Computed properties of RuAg6Pd2 (Immm)

RuAg6Pd2 was built from RuPt8 (I4/mmm; itself a constructed crystal) by replacing 25% of the Pt by Pd in an ordered pattern, then replacing Pt by Ag.

r2SCAN: meta-GGA DFT (VASP), gave the structure
PBEsol: plane-wave DFT (VASP), relaxed for itself
PET-OMat-S: machine-learned potential, relaxed for itself

Computing times, on virtual CPUs of a shared Intel Xeon server
Method | k-points | One run
r2SCAN (VASP) | 8×8×8 | not given
PBEsol (VASP) | 8×8×8 | not given
PET-OMat-S | n/a | under 1 s on 1 CPU
PBEsol+DMFT (w2dynamics) | 10×10×10 | 10 min on 16 CPUs
One run is the wall time to compute the 9-atom cell from scratch, at fixed geometry with those k-points, plus any analysis of its bands, orbitals and charges, which differs between methods. DMFT's k-points and times are for primitive cells, which can have fewer atoms, and one run covers its bands and all the iterations of its loop.

In a related crystal, the formation energy, spin moment per atom and density of states at E_F still moved on a denser k-mesh. r2SCAN tends to overstate a metal's moments. The density of states is a broadened average over interpolated bands, and can be 20% or more from the value at the Fermi level itself. The spins were started parallel, and another order may lie lower.

The crystal is orthorhombic (Immm). Its primitive cell in fractional coordinates:
a, b, c = 6.358, 6.358, 6.358 Å; α, β, γ = 96.92°, 95.07°, 142.29°
Ru 0 0 0
Ag 0.3334 0.3344 0.6678
Ag 0.6666 0.6656 0.3322
Ag 0.3334 0.6656 0.9989
Ag 0.6666 0.3344 0.0011
Ag 0.3368 0 0.3368
Ag 0.6632 0 0.6632
Pd 0 0.3272 0.3272
Pd 0 0.6728 0.6728

Property | r2SCAN | PBEsol | PET-OMat-S
Formation energy (eV/atom) | 0.168 | 0.209 | 0.186
Spin moment per atom (μB) | 0.27 | 0.21 | n/a
Volume per atom (Å³) | 16.52 | 15.82 | 16.81
Bulk modulus (GPa) | n/a | n/a | 116
Density of states at E_F (states/eV per atom) | 0.50 | 0.80 | n/a

It has no band gap in r2SCAN, and the states at the Fermi level are mainly Ru d and Pd d. Dynamical mean-field theory (PBEsol+DMFT in w2dynamics; U = 5.1 eV and J = 0.7 eV on Pd d; U = 4.7 eV and J = 0.62 eV on Ru d) describes the paramagnet at 600 K. Such results depend on U and J. The paramagnet is a metal whose quasiparticles are damped, so its mass enhancement is rough. It has a mass enhancement of 2.6 and unscreened d moments of up to 1.5 μB.

At 0 K, PET-OMat-S finds no imaginary vibration in a supercell of 72 atoms. In r2SCAN it is unstable against its elements.